Relaxed crystal structures

GeS (P213), relaxed in r2SCAN+rVV10:
{"group": "P2_13", "cell": {"a": 5.639}, "sites": [["Ge", "4a", 0.013, 0.013, 0.013], ["S", "4a", 0.5695, 0.5695, 0.5695]]}

SnGeS3 (Cc), relaxed in r2SCAN+rVV10:
{"group": "Cc", "cell": {"a": 12.17, "b": 7.397, "c": 6.126, "beta": 108.99}, "sites": [["Sn", "4a", 0.318, 0.2182, 0.14], ["Ge", "4a", 0.082, 0.1286, 0.5686], ["S", "4a", 0.2756, 0.1307, 0.6885], ["S", "4a", 0.0276, 0.378, 0.6882], ["S", "4a", 0.0125, 0.1225, 0.1807]]}

Ge2S3 (C2/c), relaxed in r2SCAN+rVV10:
{"group": "C2/c", "cell": {"a": 12.493, "b": 10.833, "c": 6.77, "beta": 106.8}, "sites": [["Ge", "4e", 0, 0.111, 0.25], ["Ge", "4e", 0, 0.735, 0.25], ["Ge", "8f", 0.2057, 0.4098, 0.2283], ["S", "8f", 0.1082, 0.0919, 0.6493], ["S", "8f", 0.1301, 0.4438, 0.4887], ["S", "8f", 0.1471, 0.225, 0.1202]]}

Ge2S3 (Cc), relaxed in r2SCAN+rVV10:
{"group": "Cc", "cell": {"a": 11.631, "b": 7.626, "c": 6.056, "beta": 108.11}, "sites": [["Ge", "4a", 0.318, 0.1885, 0.14], ["Ge", "4a", 0.0756, 0.1234, 0.5975], ["S", "4a", 0.2785, 0.1192, 0.7166], ["S", "4a", 0.0251, 0.3737, 0.7164], ["S", "4a", 0.0018, 0.1177, 0.2102]]}

PbGeS3 (Cc), relaxed in r2SCAN+rVV10:
{"group": "Cc", "cell": {"a": 12.253, "b": 7.424, "c": 6.122, "beta": 111.06}, "sites": [["Pb", "4a", 0.318, 0.2287, 0.14], ["Ge", "4a", 0.0824, 0.1347, 0.5461], ["S", "4a", 0.275, 0.1348, 0.6623], ["S", "4a", 0.0342, 0.3803, 0.676], ["S", "4a", 0.0058, 0.1123, 0.1514]]}

PbGeS3 (Cc), relaxed in r2SCAN:
{"group": "Cc", "cell": {"a": 12.158, "b": 7.887, "c": 6.119, "beta": 108.83}, "sites": [["Pb", "4a", 0.318, 0.2175, 0.14], ["Ge", "4a", 0.0861, 0.1272, 0.5584], ["S", "4a", 0.2787, 0.1251, 0.6683], ["S", "4a", 0.0382, 0.3648, 0.6787], ["S", "4a", 0.011, 0.106, 0.1703]]}

PbGe2S4 (Ama2), relaxed in r2SCAN+rVV10:
{"group": "Ama2", "cell": {"a": 9.958, "b": 9.584, "c": 7.06}, "sites": [["Pb", "4a", 0, 0, 0.77], ["Ge", "4b", 0.25, 0.3012, 0.7007], ["Ge", "4b", 0.25, 0.2054, 0.2724], ["S", "8c", 0.073, 0.2163, 0.4667], ["S", "4b", 0.25, 0.4, 0.1068], ["S", "4b", 0.25, 0.0325, 0.0655]]}

GeTeS (I212121), relaxed in r2SCAN+rVV10:
{"group": "I2_12_12_1", "cell": {"a": 6.236, "b": 5.744, "c": 9.771}, "sites": [["Ge", "4c", 0, 0.25, 0.1321], ["S", "4a", 0.7914, 0, 0.25], ["Te", "4b", 0.25, 0.9743, 0]]}

PbGeS3 (P21), relaxed in r2SCAN+rVV10:
{"group": "P2_1", "cell": {"a": 6.89, "b": 5.726, "c": 7.365, "beta": 121}, "sites": [["Pb", "2a", 0.7012, 0.97, 0.2462], ["Ge", "2a", 0.1204, 0.2632, 0.1492], ["S", "2a", 0.4571, 0.3821, 0.2392], ["S", "2a", -0.0486, 0.3843, 0.3169], ["S", "2a", 0.119, 0.8722, 0.1906]]}
